Crystal record: AgCu5 (R32)

This crystal was modelled from RhCu5 (R32; itself a constructed crystal) by replacing Rh by Ag.

r2SCAN: meta-GGA DFT (our DFT code), gave the structure
PBEsol: plane-wave DFT (our DFT code), relaxed for itself

Computing times, on virtual CPUs of a shared AMD EPYC server
Method | k-points | One run
r2SCAN (our DFT code) | 11×11×11 | 2 min on 1 CPU
PBEsol (our DFT code) | 11×11×11 | 86 s on 1 CPU
TM (VASP) | 11×11×11 | not given
r2SCAN+SOC (our DFT code) | 11×11×11 | 2.4 min on 2 CPUs
HSE06 (our DFT code) | 9×9×9 | 63 s on 8 CPUs
HSE12s+SOC (our DFT code) | 9×9×9 | 5.1 min on 16 CPUs
One run is the wall time to compute the 6-atom cell from scratch, at fixed geometry with those k-points, plus any analysis of its bands, orbitals and charges, which differs between methods.

The plasma energy is the unscreened one, from the bands' slopes on the Fermi surface, which was sampled on a fine grid of its own, and not on the k-mesh. It is not the plasmon's energy, which is shifted by transitions between bands. Among metals that have been measured, Drude fits to optical data mostly come within 10% of such values for simple and noble metals. They are up to about 40% lower for transition metals and their compounds, and lower still for strongly correlated ones. The mean over directions is a root mean square. The resistivity is only the part that phonons cause in a perfect, ordered crystal, by the Boltzmann equation with harmonic phonons and no thermal expansion. In tests, half of 74 compounds measured 1.1 to 2 times r2SCAN's value, or 1.2 to 2.1 times PBEsol's, in part from their defects. A quarter measured more, carbides often several times as much, and a few about a third less than was computed. The mean over directions is the inverse of the mean conductivity, and is near a polycrystal's value.

The crystal is trigonal (R32). Its primitive cell in extended XYZ format, in Å:
6
Lattice="2.2527 1.3006 4.2609 -2.2527 1.3006 4.2609 0 -2.6011 4.2609" pbc="T T T"
Cu 0 0 4.238
Cu 0 0 8.545
Cu 1.462 0 6.391
Cu -0.731 1.266 6.391
Cu -0.731 -1.266 6.391
Ag 0 0 0

Formation energy (eV/atom): r2SCAN gives 0.092, PBEsol gives 0.079
Volume per atom (Å³): r2SCAN gives 12.48, PBEsol gives 12.29
Resistivity from phonons at 300 K (mean over directions), in μΩ cm: r2SCAN gives 2.97, PBEsol gives 2.81
Drude plasma energy (mean over directions), in eV: r2SCAN gives 8.33, PBEsol gives 8.09

It has no band gap in r2SCAN. It has none in HSE06 or HSE12s+SOC either.

At 0 K, r2SCAN finds no imaginary vibration in a supercell of 384 atoms. In r2SCAN it is unstable against its elements.